Relaxed point defects in SrCaGe (Pnma)

Each is one defect in a periodic cell, named by the atoms that it adds and removes. Nearby atoms may have rearranged, and its site needn't be the most stable one. Unless it was free, the lattice is the bulk crystal's, which may come from another functional.

Ge in place of one Sr atom (Ca16Ge17Sr15, charge -3, atomic moments summing to 0.4 μB), relaxed in r2SCAN+rVV10:
48
Lattice="-8.0772 0 9.0663 -8.0772 0 -9.0663 -8.0772 -9.8667 0" pbc="T T T"
Ca -14.997 -8.701 -8.425
Sr -12.287 -6.286 -7.446
Sr -8.228 -1.132 -6.003
Ge -13.801 -8.74 -5.738
Ge -14.04 -3.814 -5.477
Ca -11.007 -3.899 -5.212
Ca -13.395 -1.319 -3.86
Ca -13.608 -6.441 -3.752
Ca -5.274 -1.151 -3.821
Ge -10.437 -1.466 -3.687
Ge -10.247 -6.269 -3.514
Ge -16.482 -7.509 -3.307
Sr -16.028 -3.86 -2.939
Sr -8.022 -3.72 -2.791
Sr -20.006 -8.584 -1.665
Sr -11.891 -8.675 -1.569
Sr -11.896 -3.673 -1.601
Ca -8.729 -0.265 -1.588
Ge -14.294 -1.245 -0.973
Ge -6.261 -6.205 -0.918
Ge -5.991 -1.314 -0.84
Ca -17.158 -6.316 -0.704
Ge -14.058 -6.046 -0.723
Ca -9.313 -6.224 -0.607
Ca -14.806 -8.625 0.664
Ca -6.936 -3.736 0.693
Ca -14.918 -3.64 0.772
Ge -9.966 -8.724 1.029
Ge -17.94 -8.648 0.982
Ge -18.008 -3.813 0.955
Ge -9.955 -3.762 0.998
Sr -12.107 -1.175 1.453
Sr -12.221 -6.161 1.801
Sr -4.128 -1.32 1.766
Sr -8.308 -1.253 2.684
Sr -16.323 -6.203 2.873
Sr -8.219 -6.261 2.952
Ge -13.984 -8.659 3.611
Ge -14.073 -3.67 3.714
Ca -11.003 -3.605 3.837
Ca -18.969 -8.673 3.877
Ca -10.819 -8.666 4.024
Ca -13.471 -6.187 5.251
Ge -10.519 -6.028 5.516
Ge -10.2 -1.255 5.497
Sr -16.005 -8.719 6.162
Sr -11.963 -3.75 7.458
Ca -9.27 -1.327 8.423

Ge in place of one Sr atom (Ca16Ge17Sr15, charge -5, atomic moments summing to 0.3 μB), loosely relaxed in r2SCAN+rVV10:
48
Lattice="-8.0772 0 9.0663 -8.0772 0 -9.0663 -8.0772 -9.8667 0" pbc="T T T"
Ca -15.018 -8.629 -8.408
Sr -12.223 -6.349 -7.611
Sr -8.265 -1.115 -5.915
Ge -13.76 -8.621 -5.727
Ge -14.13 -3.801 -5.379
Ca -11.073 -3.903 -5.196
Ca -18.693 -8.622 -4.848
Ca -13.465 -1.273 -3.853
Ge -15.617 -8.651 -3.797
Ca -13.498 -6.336 -3.698
Ca -5.42 -1.046 -3.706
Ge -10.579 -1.513 -3.617
Ge -10.259 -6.258 -3.518
Sr -16.136 -3.591 -2.852
Sr -8.039 -3.802 -2.846
Sr -11.978 -8.631 -1.57
Sr -20.194 -8.659 -1.508
Ca -16.808 -6.802 -1.48
Sr -11.942 -3.606 -1.54
Ca -8.676 -0.555 -1.537
Ge -6.34 -6.173 -0.983
Ge -14.406 -1.225 -0.977
Ge -14.002 -5.984 -0.662
Ge -5.915 -1.401 -0.653
Ca -9.382 -6.166 -0.56
Ca -14.74 -8.635 0.657
Ge -17.859 -8.632 0.848
Ca -6.93 -3.798 0.757
Ca -15.01 -3.602 0.756
Ge -18.057 -3.753 0.999
Ge -9.968 -3.668 1.02
Ge -10.009 -8.641 1.081
Sr -12.243 -1.064 1.489
Sr -12.196 -6.144 1.877
Sr -4.116 -1.268 1.888
Sr -16.355 -6.17 2.625
Sr -8.302 -1.231 2.617
Sr -8.252 -6.285 3.164
Ge -14.017 -8.616 3.628
Ge -14.141 -3.582 3.691
Ca -18.904 -8.632 3.842
Ca -11.083 -3.503 3.866
Ca -13.455 -6.12 5.22
Ge -10.567 -5.876 5.45
Ge -10.255 -1.156 5.539
Sr -16.042 -8.631 6.169
Sr -11.94 -3.767 7.509
Ca -9.38 -1.231 8.511

Ge in place of one Ca atom (Ca15Ge17Sr16, charge -2), loosely relaxed in r2SCAN+rVV10:
48
Lattice="-8.0772 0 9.0663 -8.0772 0 -9.0663 -8.0772 -9.8667 0" pbc="T T T"
Sr -12.533 -6.541 -7.443
Sr -8.19 -0.91 -6.253
Ge -13.989 -3.745 -5.488
Ca -10.9 -3.731 -5.309
Ge -13.872 -8.628 -5.129
Ca -13.293 -1.299 -3.907
Ca -13.294 -6.119 -3.775
Ca -5.219 -1.285 -3.779
Ge -10.232 -1.261 -3.584
Ge -10.2 -6.136 -3.545
Sr -16.035 -3.713 -2.91
Sr -7.95 -3.699 -2.903
Sr -15.981 -8.638 -2.822
Sr -20.053 -8.628 -1.604
Sr -12.034 -8.629 -1.623
Sr -11.861 -3.719 -1.595
Ge -6.115 -6.142 -1.032
Ge -14.217 -1.229 -1.048
Ge -14.326 -6.14 -0.885
Ge -6.244 -1.26 -0.896
Ca -9.131 -6.426 -0.654
Ca -17.394 -6.146 -0.638
Ca -9.317 -1.258 -0.629
Ge -23.063 -8.626 0.015
Ca -14.922 -8.638 0.743
Ca -14.935 -3.653 0.698
Ca -6.868 -3.742 0.711
Ge -9.877 -3.813 0.891
Ge -17.955 -3.611 0.902
Ge -18.03 -8.64 0.991
Ge -10.285 -8.651 1.082
Sr -12.257 -6.173 1.606
Sr -4.183 -1.243 1.602
Sr -12.572 -0.836 1.619
Sr -8.154 -6.525 2.797
Sr -16.324 -6.142 2.897
Sr -8.26 -1.249 2.905
Ge -14.032 -8.626 3.618
Ge -13.993 -3.652 3.567
Ca -10.902 -3.67 3.744
Ca -11.021 -8.637 3.943
Ca -18.933 -8.633 3.981
Ca -13.29 -6.1 5.167
Ge -10.219 -6.157 5.464
Ge -10.211 -1.28 5.521
Sr -15.939 -8.635 6.094
Sr -11.864 -3.681 7.47
Ca -9.145 -0.991 8.406

Ge in place of one Ca atom (Ca15Ge17Sr16, charge -4), loosely relaxed in r2SCAN+rVV10:
48
Lattice="-8.0772 0 9.0663 -8.0772 0 -9.0663 -8.0772 -9.8667 0" pbc="T T T"
Sr -12.767 -6.798 -7.575
Sr -8.181 -0.875 -6.24
Ge -14.014 -3.755 -5.503
Ca -10.915 -3.794 -5.372
Ge -13.914 -8.612 -5.095
Ca -13.203 -1.316 -4.016
Ca -13.286 -6.096 -3.791
Ca -5.232 -1.27 -3.774
Ge -10.192 -1.261 -3.628
Ge -10.174 -6.141 -3.513
Sr -7.934 -3.703 -2.894
Sr -15.999 -8.605 -2.771
Sr -16.023 -3.679 -2.844
Sr -20.269 -8.712 -1.59
Sr -12.017 -8.584 -1.643
Sr -11.844 -3.717 -1.632
Ge -14.125 -1.503 -1.261
Ge -6.126 -5.874 -1.154
Ge -14.375 -6.145 -0.904
Ge -6.249 -1.172 -0.885
Ca -9.308 -1.233 -0.653
Ca -9.04 -6.399 -0.58
Ca -17.467 -6.149 -0.618
Ge -22.858 -9.316 0.188
Ca -6.844 -3.693 0.683
Ca -14.975 -3.618 0.673
Ca -14.884 -8.6 0.752
Ge -9.878 -3.767 0.912
Ge -17.959 -3.575 0.892
Ge -18.045 -8.65 0.991
Ge -10.395 -8.563 1.051
Sr -12.282 -6.082 1.585
Sr -4.159 -1.177 1.58
Sr -12.538 -1.016 1.613
Sr -8.216 -6.351 2.867
Sr -16.317 -6.157 2.911
Sr -8.26 -1.205 2.915
Ge -13.972 -3.644 3.533
Ge -14.052 -8.6 3.668
Ca -10.898 -3.624 3.784
Ca -11.027 -8.588 3.939
Ca -18.959 -8.614 3.977
Ca -13.248 -6.055 5.185
Ge -10.193 -6.107 5.457
Ge -10.209 -1.237 5.54
Sr -15.847 -8.635 6.261
Sr -11.863 -3.642 7.479
Ca -9.088 -0.974 8.481

Ge in place of one Ca atom (Ca15Ge17Sr16, charge +1, atomic moments summing to 0.4 μB), loosely relaxed in r2SCAN+rVV10:
48
Lattice="-8.0772 0 9.0663 -8.0772 0 -9.0663 -8.0772 -9.8667 0" pbc="T T T"
Ge -15.075 -8.624 -8.558
Sr -12.365 -6.339 -7.431
Sr -8.196 -1.096 -6.28
Ge -13.974 -8.629 -5.528
Ge -13.998 -3.706 -5.484
Ca -10.911 -3.718 -5.27
Ca -13.301 -1.231 -3.886
Ca -13.288 -6.152 -3.847
Ca -5.214 -1.254 -3.849
Ge -10.223 -6.172 -3.578
Ge -10.234 -1.245 -3.603
Sr -7.97 -3.653 -2.955
Sr -15.994 -8.639 -2.894
Sr -16.049 -3.755 -2.949
Sr -20.093 -8.63 -1.555
Sr -11.934 -8.627 -1.631
Sr -11.901 -3.686 -1.637
Ge -6.263 -6.317 -0.882
Ge -14.26 -6.144 -0.937
Ge -6.168 -1.242 -0.947
Ge -14.337 -1.056 -0.911
Ca -17.355 -6.181 -0.672
Ca -9.257 -6.16 -0.703
Ca -9.279 -1.221 -0.67
Ca -14.972 -8.635 0.67
Ca -14.989 -3.701 0.69
Ca -6.917 -3.689 0.697
Ge -9.8 -8.638 0.93
Ge -18.029 -3.703 0.91
Ge -9.957 -3.708 0.911
Ge -18.027 -8.643 0.967
Sr -12.269 -6.111 1.637
Sr -4.18 -1.285 1.639
Sr -12.37 -1.067 1.625
Sr -8.178 -6.305 2.789
Sr -16.334 -6.163 2.885
Sr -8.274 -1.232 2.89
Ge -13.962 -8.621 3.548
Ge -14 -3.689 3.568
Ca -10.912 -3.681 3.8
Ca -18.943 -8.639 3.892
Ca -10.926 -8.632 3.898
Ca -13.304 -6.154 5.188
Ge -10.233 -6.169 5.461
Ge -10.231 -1.248 5.497
Sr -15.958 -8.638 6.188
Sr -11.895 -3.708 7.425
Ca -9.247 -1.235 8.361

Ge in place of one Ca atom (Ca15Ge17Sr16, charge -1, atomic moments summing to 0.4 μB), loosely relaxed in r2SCAN+rVV10:
48
Lattice="-8.0772 0 9.0663 -8.0772 0 -9.0663 -8.0772 -9.8667 0" pbc="T T T"
Ge -14.939 -8.624 -8.843
Sr -12.47 -6.493 -7.417
Sr -8.163 -0.952 -6.286
Ge -13.997 -3.732 -5.481
Ca -10.909 -3.725 -5.302
Ge -13.88 -8.628 -5.161
Ca -13.292 -1.269 -3.903
Ca -13.28 -6.125 -3.783
Ca -5.207 -1.286 -3.788
Ge -10.192 -6.134 -3.558
Ge -10.227 -1.252 -3.595
Sr -16.048 -3.742 -2.929
Sr -7.962 -3.67 -2.928
Sr -15.972 -8.639 -2.818
Sr -20.073 -8.631 -1.601
Sr -12.02 -8.635 -1.642
Sr -11.896 -3.685 -1.614
Ge -6.202 -6.236 -0.976
Ge -14.294 -1.137 -1.016
Ge -14.3 -6.132 -0.884
Ge -6.217 -1.271 -0.903
Ca -9.212 -6.286 -0.677
Ca -17.365 -6.165 -0.642
Ca -9.296 -1.239 -0.64
Ca -14.937 -8.639 0.724
Ca -14.955 -3.655 0.702
Ca -6.894 -3.737 0.718
Ge -9.921 -3.763 0.894
Ge -17.988 -3.652 0.901
Ge -18.03 -8.644 0.989
Ge -10.103 -8.648 0.996
Sr -12.259 -6.166 1.613
Sr -4.179 -1.245 1.612
Sr -12.502 -0.888 1.633
Sr -8.119 -6.483 2.766
Sr -16.325 -6.144 2.881
Sr -8.27 -1.25 2.891
Ge -14.02 -8.623 3.61
Ge -13.998 -3.668 3.571
Ca -10.909 -3.681 3.758
Ca -10.996 -8.632 3.916
Ca -18.94 -8.633 3.978
Ca -13.299 -6.121 5.176
Ge -10.224 -6.165 5.463
Ge -10.209 -1.283 5.511
Sr -15.943 -8.64 6.157
Sr -11.893 -3.713 7.459
Ca -9.214 -1.122 8.385

Ge in place of one Ca atom (Ca15Ge17Sr16, charge -3, atomic moments summing to 0.3 μB), loosely relaxed in r2SCAN+rVV10:
48
Lattice="-8.0772 0 9.0663 -8.0772 0 -9.0663 -8.0772 -9.8667 0" pbc="T T T"
Sr -12.572 -6.617 -7.473
Sr -8.203 -0.918 -6.255
Ge -14.005 -3.744 -5.492
Ca -10.912 -3.756 -5.326
Ge -13.902 -8.629 -5.119
Ca -13.26 -1.296 -3.926
Ca -13.301 -6.112 -3.775
Ca -5.236 -1.303 -3.787
Ge -10.209 -1.269 -3.604
Ge -10.191 -6.146 -3.54
Sr -16.036 -3.691 -2.87
Sr -7.949 -3.713 -2.879
Sr -15.986 -8.634 -2.789
Sr -20.106 -8.64 -1.607
Sr -12.056 -8.636 -1.636
Sr -11.869 -3.711 -1.605
Ge -6.129 -6.107 -1.06
Ge -14.193 -1.307 -1.102
Ge -14.343 -6.148 -0.897
Ge -6.257 -1.248 -0.899
Ca -9.111 -6.456 -0.61
Ca -17.39 -6.151 -0.63
Ca -9.303 -1.25 -0.626
Ge -22.843 -8.69 0.052
Ca -14.876 -8.631 0.74
Ca -14.944 -3.653 0.682
Ca -6.877 -3.744 0.695
Ge -9.885 -3.81 0.888
Ge -17.949 -3.592 0.895
Ge -18.013 -8.642 0.996
Ge -10.418 -8.634 1.054
Sr -12.279 -6.136 1.595
Sr -4.194 -1.247 1.595
Sr -12.59 -0.831 1.592
Sr -8.171 -6.491 2.803
Sr -16.311 -6.154 2.888
Sr -8.253 -1.235 2.886
Ge -13.994 -3.66 3.549
Ge -14.058 -8.617 3.651
Ca -10.904 -3.649 3.749
Ca -11.052 -8.623 3.928
Ca -18.953 -8.639 3.98
Ca -13.272 -6.082 5.183
Ge -10.203 -6.142 5.457
Ge -10.205 -1.267 5.538
Sr -15.9 -8.626 6.155
Sr -11.865 -3.674 7.476
Ca -9.089 -0.932 8.464

Sr in place of one Ge atom (Ca16Ge15Sr17, charge +2, atomic moments summing to 0.5 μB), relaxed in r2SCAN+rVV10:
48
Lattice="-8.0772 0 9.0663 -8.0772 0 -9.0663 -8.0772 -9.8667 0" pbc="T T T"
Ca -14.863 -8.654 -8.417
Sr -12.582 -5.621 -7.304
Sr -8.204 -1.225 -6.203
Ge -13.714 -8.627 -5.625
Ge -14.036 -3.655 -5.516
Ca -10.827 -3.672 -5.195
Ca -13.292 -1.303 -3.915
Ca -13.25 -6.187 -3.846
Ca -5.173 -1.233 -3.835
Ge -10.202 -1.225 -3.68
Ge -10.2 -6.112 -3.541
Sr -15.932 -8.669 -2.991
Sr -15.927 -3.692 -2.961
Sr -7.881 -3.631 -2.928
Sr -20.095 -8.669 -2.127
Sr -11.893 -3.728 -1.629
Sr -11.993 -8.644 -1.434
Ge -14.232 -6.179 -0.984
Ge -14.19 -1.242 -0.959
Ge -6.242 -1.179 -0.961
Ge -6.088 -6.176 -0.931
Ca -17.241 -6.104 -0.871
Ca -9.214 -6.209 -0.704
Ca -9.341 -1.23 -0.744
Ca -14.992 -3.777 0.642
Ca -7.01 -3.608 0.613
Ca -15.026 -8.593 0.71
Ge -9.853 -8.674 0.928
Ge -18.029 -3.8 0.944
Ge -9.962 -3.773 0.949
Sr -19.1 -8.311 1.136
Sr -12.258 -6.162 1.618
Sr -4.239 -1.244 1.621
Sr -12.401 -1.63 1.704
Sr -8.25 -6.176 2.854
Sr -16.242 -6.081 3.026
Sr -8.285 -1.246 2.955
Ge -13.949 -8.638 3.61
Ge -13.983 -3.695 3.578
Ca -10.869 -8.652 3.71
Ca -10.844 -3.739 3.886
Ca -18.921 -8.701 4.335
Ca -13.292 -6.118 5.177
Ge -10.209 -6.223 5.391
Ge -10.193 -1.358 5.603
Sr -15.899 -8.675 6.199
Sr -11.912 -3.715 7.439
Ca -9.224 -1.271 8.408

Sr in place of one Ge atom (Ca16Ge15Sr17, charge +4), relaxed in r2SCAN+rVV10:
48
Lattice="-8.0772 0 9.0663 -8.0772 0 -9.0663 -8.0772 -9.8667 0" pbc="T T T"
Ca -15.13 -8.636 -8.381
Sr -12.375 -5.605 -7.217
Sr -8.172 -1.251 -6.201
Ge -13.739 -8.634 -5.628
Ge -14.005 -3.696 -5.456
Ca -10.793 -3.608 -5.125
Ca -13.328 -1.338 -3.88
Ca -13.215 -6.193 -3.817
Ca -5.143 -1.223 -3.829
Ge -10.181 -1.163 -3.63
Ge -10.172 -6.115 -3.544
Sr -15.909 -8.639 -2.993
Sr -15.947 -3.805 -2.905
Sr -7.874 -3.612 -2.908
Sr -20.116 -8.632 -2.415
Sr -11.942 -8.639 -1.557
Sr -11.901 -3.714 -1.605
Ge -14.33 -6.221 -0.96
Ge -6.242 -1.197 -0.961
Ge -5.97 -6.266 -0.827
Ge -14.045 -1.129 -0.841
Ca -17.4 -6.175 -0.746
Ca -9.207 -6.152 -0.696
Ca -9.303 -1.255 -0.74
Ca -15.01 -3.767 0.624
Ca -6.915 -3.662 0.632
Ca -14.919 -8.65 0.713
Sr -20.087 -8.666 0.773
Ge -9.954 -8.645 0.865
Ge -17.995 -3.716 0.958
Ge -9.913 -3.717 0.997
Sr -12.285 -6.182 1.615
Sr -4.198 -1.244 1.614
Sr -12.387 -1.843 1.829
Sr -8.172 -6.147 2.889
Sr -16.276 -6.076 2.961
Sr -8.195 -1.352 2.97
Ge -13.973 -8.636 3.627
Ca -10.829 -8.633 3.641
Ge -14.033 -3.721 3.593
Ca -10.821 -3.802 3.95
Ca -18.851 -8.646 4.092
Ca -13.366 -6.073 5.196
Ge -10.2 -6.256 5.438
Ge -10.172 -1.312 5.524
Sr -15.927 -8.658 6.211
Sr -11.905 -3.701 7.466
Ca -9.212 -1.265 8.371

Sr in place of one Ge atom (Ca16Ge15Sr17, charge -2), relaxed in r2SCAN+rVV10:
48
Lattice="-8.0772 0 9.0663 -8.0772 0 -9.0663 -8.0772 -9.8667 0" pbc="T T T"
Ca -14.846 -8.662 -8.451
Sr -12.396 -5.786 -7.384
Sr -8.229 -1.251 -6.224
Ge -13.796 -8.63 -5.633
Ge -13.99 -3.686 -5.503
Ca -10.86 -3.709 -5.212
Ca -13.243 -6.202 -3.861
Ca -13.259 -1.272 -3.868
Ca -5.168 -1.211 -3.883
Ge -10.211 -1.249 -3.706
Ge -10.218 -6.084 -3.439
Sr -15.942 -8.659 -2.992
Sr -15.932 -3.724 -2.927
Sr -7.896 -3.669 -2.944
Sr -19.996 -8.64 -1.906
Sr -11.898 -3.723 -1.586
Sr -11.981 -8.619 -1.446
Ge -14.291 -6.201 -0.988
Ge -6.133 -6.156 -0.961
Ge -14.312 -1.316 -0.994
Ge -6.175 -1.204 -0.991
Ca -17.395 -6.145 -0.822
Ca -9.288 -1.245 -0.795
Ca -9.204 -6.184 -0.673
Ca -6.941 -3.617 0.639
Ca -15.197 -8.632 0.665
Ca -15.067 -3.811 0.654
Ge -18.049 -3.657 0.944
Ge -9.854 -8.637 0.957
Ge -9.928 -3.751 0.956
Sr -19.125 -8.644 1.202
Sr -12.302 -6.171 1.62
Sr -12.439 -1.646 1.607
Sr -4.229 -1.241 1.614
Sr -8.218 -6.182 2.847
Sr -16.361 -6.156 3.031
Sr -8.228 -1.279 3.035
Ge -13.994 -3.717 3.548
Ge -13.949 -8.655 3.565
Ca -10.894 -8.652 3.75
Ca -10.86 -3.688 3.849
Ca -18.905 -8.646 4.219
Ca -13.298 -6.163 5.174
Ge -10.226 -6.188 5.334
Ge -10.224 -1.32 5.617
Sr -15.891 -8.676 6.182
Sr -11.948 -3.674 7.464
Ca -9.251 -1.236 8.403

Sr in place of one Ge atom (Ca16Ge15Sr17, charge -4), loosely relaxed in r2SCAN+rVV10:
48
Lattice="-8.0772 0 9.0663 -8.0772 0 -9.0663 -8.0772 -9.8667 0" pbc="T T T"
Ca -14.765 -8.622 -8.505
Sr -12.393 -6.044 -7.482
Sr -8.254 -1.213 -6.24
Ge -13.821 -8.607 -5.617
Ge -13.964 -3.705 -5.503
Ca -10.897 -3.758 -5.257
Ca -13.211 -1.275 -3.859
Ca -5.18 -1.188 -3.919
Ca -13.275 -6.132 -3.827
Ge -10.201 -1.266 -3.777
Ge -10.273 -6.013 -3.367
Sr -15.927 -8.585 -2.99
Sr -7.876 -3.739 -3.004
Sr -15.998 -3.749 -2.88
Sr -20.038 -8.736 -1.837
Sr -11.928 -3.616 -1.547
Sr -11.984 -8.554 -1.411
Ge -14.468 -1.362 -1.061
Ge -14.33 -6.203 -0.971
Ge -6.285 -6.02 -1.035
Ca -9.126 -1.274 -0.963
Ge -6.055 -1.203 -1.038
Ca -17.481 -6.308 -0.696
Ca -9.244 -6.071 -0.627
Ca -15.176 -3.841 0.636
Ca -6.902 -3.56 0.647
Ca -15.059 -8.708 0.678
Ge -18.121 -3.67 0.896
Ge -9.832 -8.576 0.96
Ge -9.906 -3.501 0.991
Sr -18.701 -9.281 1.32
Sr -12.654 -1.659 1.52
Sr -12.356 -6.115 1.645
Sr -4.173 -1.249 1.651
Sr -8.188 -6.14 2.869
Sr -16.374 -6.247 3.031
Sr -8.066 -1.302 3.165
Ge -13.996 -3.737 3.519
Ge -13.869 -8.652 3.601
Ca -10.86 -8.608 3.794
Ca -10.88 -3.63 3.824
Ca -19.002 -8.492 4.33
Ca -13.247 -6.183 5.202
Ge -10.204 -6.129 5.365
Ge -10.248 -1.236 5.523
Sr -15.95 -8.631 6.146
Sr -11.964 -3.689 7.427
Ca -9.33 -1.188 8.361

Sr in place of one Ge atom (Ca16Ge15Sr17, charge +3, atomic moments summing to 0.3 μB), relaxed in r2SCAN+rVV10:
48
Lattice="-8.0772 0 9.0663 -8.0772 0 -9.0663 -8.0772 -9.8667 0" pbc="T T T"
Ca -14.859 -8.636 -8.426
Sr -12.558 -5.642 -7.314
Sr -8.213 -1.216 -6.206
Ge -13.695 -8.633 -5.635
Ge -14.025 -3.659 -5.509
Ca -10.825 -3.673 -5.19
Ca -13.278 -1.298 -3.903
Ca -13.253 -6.186 -3.842
Ca -5.181 -1.228 -3.828
Ge -10.204 -1.211 -3.692
Ge -10.201 -6.088 -3.518
Sr -15.928 -8.653 -3.006
Sr -15.922 -3.701 -2.956
Sr -7.869 -3.66 -2.948
Sr -20.102 -8.634 -2.132
Sr -11.916 -3.715 -1.625
Sr -11.983 -8.641 -1.416
Ge -14.278 -6.204 -0.972
Ge -6.237 -1.179 -0.962
Ge -6.096 -6.155 -0.94
Ca -17.303 -6.106 -0.912
Ge -14.164 -1.23 -0.945
Ca -9.295 -1.262 -0.842
Ca -9.217 -6.175 -0.689
Ca -15.018 -3.794 0.635
Ca -6.995 -3.599 0.618
Ca -14.964 -8.63 0.7
Ge -9.844 -8.652 0.923
Ge -18.029 -3.807 0.933
Ge -9.97 -3.672 0.953
Sr -19.116 -8.465 1.173
Sr -12.268 -6.145 1.631
Sr -4.213 -1.265 1.626
Sr -12.473 -1.682 1.737
Sr -8.235 -6.178 2.855
Sr -16.261 -6.104 3.018
Sr -8.228 -1.264 2.997
Ge -13.957 -8.633 3.602
Ge -14.005 -3.704 3.569
Ca -10.875 -8.644 3.699
Ca -10.839 -3.728 3.89
Ca -18.926 -8.675 4.394
Ca -13.295 -6.108 5.169
Ge -10.216 -6.216 5.36
Ge -10.193 -1.356 5.603
Sr -15.896 -8.655 6.211
Sr -11.925 -3.703 7.442
Ca -9.211 -1.26 8.406

Sr in place of one Ge atom (Ca16Ge15Sr17, charge +1, atomic moments summing to 0.8 μB), relaxed in r2SCAN+rVV10:
48
Lattice="-8.0772 0 9.0663 -8.0772 0 -9.0663 -8.0772 -9.8667 0" pbc="T T T"
Ca -14.876 -8.633 -8.409
Sr -12.408 -5.733 -7.344
Sr -8.209 -1.222 -6.207
Ge -13.76 -8.623 -5.608
Ge -13.995 -3.676 -5.507
Ca -10.848 -3.663 -5.182
Ca -13.248 -6.175 -3.851
Ca -13.292 -1.278 -3.886
Ca -5.173 -1.21 -3.855
Ge -10.205 -1.208 -3.683
Ge -10.199 -6.086 -3.467
Sr -15.927 -8.637 -2.993
Sr -15.926 -3.707 -2.935
Sr -7.864 -3.674 -2.94
Sr -20.021 -8.622 -2.031
Sr -11.902 -3.723 -1.61
Sr -11.951 -8.616 -1.483
Ge -14.292 -6.192 -0.977
Ge -6.205 -1.186 -0.972
Ge -6.093 -6.161 -0.94
Ge -14.209 -1.237 -0.942
Ca -17.37 -6.109 -0.814
Ca -9.279 -1.279 -0.792
Ca -9.193 -6.177 -0.671
Ca -15.028 -3.775 0.641
Ca -6.93 -3.633 0.636
Ca -14.989 -8.624 0.684
Ge -9.866 -8.638 0.943
Ge -18.029 -3.681 0.952
Ge -9.929 -3.747 0.961
Sr -19.224 -8.633 1.102
Sr -12.278 -6.146 1.622
Sr -4.211 -1.25 1.622
Sr -12.415 -1.678 1.694
Sr -8.215 -6.163 2.864
Sr -16.337 -6.113 2.98
Sr -8.257 -1.288 2.971
Ge -13.986 -8.635 3.585
Ge -14.001 -3.704 3.561
Ca -10.899 -8.633 3.727
Ca -10.849 -3.721 3.886
Ca -18.897 -8.636 4.217
Ca -13.311 -6.128 5.168
Ge -10.217 -6.197 5.368
Ge -10.194 -1.314 5.594
Sr -15.897 -8.657 6.209
Sr -11.927 -3.671 7.445
Ca -9.223 -1.232 8.401

Sr in place of one Ge atom (Ca16Ge15Sr17, charge -1, atomic moments summing to 0.3 μB), relaxed in r2SCAN+rVV10:
48
Lattice="-8.0772 0 9.0663 -8.0772 0 -9.0663 -8.0772 -9.8667 0" pbc="T T T"
Ca -14.848 -8.652 -8.432
Sr -12.44 -5.764 -7.415
Sr -8.23 -1.245 -6.223
Ge -13.772 -8.635 -5.626
Ge -14.006 -3.689 -5.507
Ca -10.866 -3.688 -5.215
Ca -13.249 -6.195 -3.878
Ca -13.267 -1.286 -3.886
Ca -5.167 -1.219 -3.876
Ge -10.206 -1.239 -3.697
Ge -10.228 -6.081 -3.447
Sr -15.948 -8.644 -2.979
Sr -15.947 -3.735 -2.923
Sr -7.891 -3.697 -2.934
Sr -20.048 -8.629 -1.966
Sr -11.907 -3.754 -1.62
Sr -11.986 -8.627 -1.449
Ge -14.286 -6.201 -0.993
Ge -6.159 -6.138 -0.983
Ge -14.252 -1.282 -0.981
Ge -6.192 -1.205 -0.991
Ca -17.402 -6.158 -0.774
Ca -9.291 -1.261 -0.789
Ca -9.216 -6.192 -0.671
Ca -15.062 -3.811 0.642
Ca -6.956 -3.628 0.637
Ca -15.121 -8.636 0.687
Ge -18.045 -3.661 0.947
Ge -9.86 -8.65 0.956
Ge -9.947 -3.772 0.957
Sr -19.068 -8.629 1.181
Sr -12.288 -6.172 1.624
Sr -12.454 -1.675 1.637
Sr -4.218 -1.241 1.622
Sr -8.226 -6.164 2.843
Sr -16.363 -6.158 3.017
Sr -8.271 -1.262 3
Ge -13.938 -8.649 3.589
Ge -14 -3.721 3.553
Ca -10.873 -8.648 3.75
Ca -10.863 -3.713 3.868
Ca -18.909 -8.638 4.262
Ca -13.286 -6.145 5.171
Ge -10.211 -6.196 5.364
Ge -10.209 -1.317 5.61
Sr -15.902 -8.661 6.174
Sr -11.929 -3.674 7.444
Ca -9.228 -1.232 8.406

Ca in place of one Ge atom (Ca17Ge15Sr16, charge +2, atomic moments summing to 0.5 μB), loosely relaxed in r2SCAN+rVV10:
48
Lattice="-8.0772 0 9.0663 -8.0772 0 -9.0663 -8.0772 -9.8667 0" pbc="T T T"
Ca -14.812 -8.633 -8.408
Sr -12.421 -5.721 -7.312
Sr -8.223 -1.216 -6.214
Ge -13.69 -8.631 -5.633
Ge -14.007 -3.686 -5.505
Ca -10.846 -3.651 -5.18
Ca -13.301 -1.304 -3.907
Ca -13.243 -6.187 -3.847
Ca -5.17 -1.213 -3.838
Ge -10.214 -1.195 -3.675
Ge -10.201 -6.083 -3.465
Sr -15.948 -8.637 -2.994
Sr -15.938 -3.741 -2.941
Sr -7.877 -3.65 -2.935
Sr -20.103 -8.626 -2.141
Sr -11.913 -3.747 -1.619
Sr -11.968 -8.623 -1.467
Ge -14.323 -6.202 -0.974
Ge -6.247 -1.177 -0.965
Ge -6.057 -6.166 -0.94
Ge -14.14 -1.222 -0.942
Ca -17.386 -6.106 -0.8
Ca -9.318 -1.281 -0.786
Ca -9.191 -6.185 -0.668
Ca -15.022 -3.765 0.643
Ca -6.945 -3.634 0.634
Ca -15.033 -8.627 0.692
Ge -9.842 -8.644 0.937
Ge -18.027 -3.666 0.947
Ge -9.951 -3.743 0.951
Ca -19.058 -8.621 1.109
Sr -12.293 -6.161 1.612
Sr -4.215 -1.245 1.611
Sr -12.419 -1.676 1.751
Sr -8.227 -6.178 2.851
Sr -16.345 -6.081 2.996
Sr -8.261 -1.313 2.983
Ge -14.002 -8.628 3.586
Ge -14.012 -3.693 3.572
Ca -10.895 -8.634 3.704
Ca -10.852 -3.743 3.895
Ca -18.872 -8.638 4.243
Ca -13.313 -6.093 5.156
Ge -10.218 -6.216 5.386
Ge -10.192 -1.33 5.588
Sr -15.913 -8.642 6.206
Sr -11.918 -3.652 7.449
Ca -9.19 -1.221 8.392
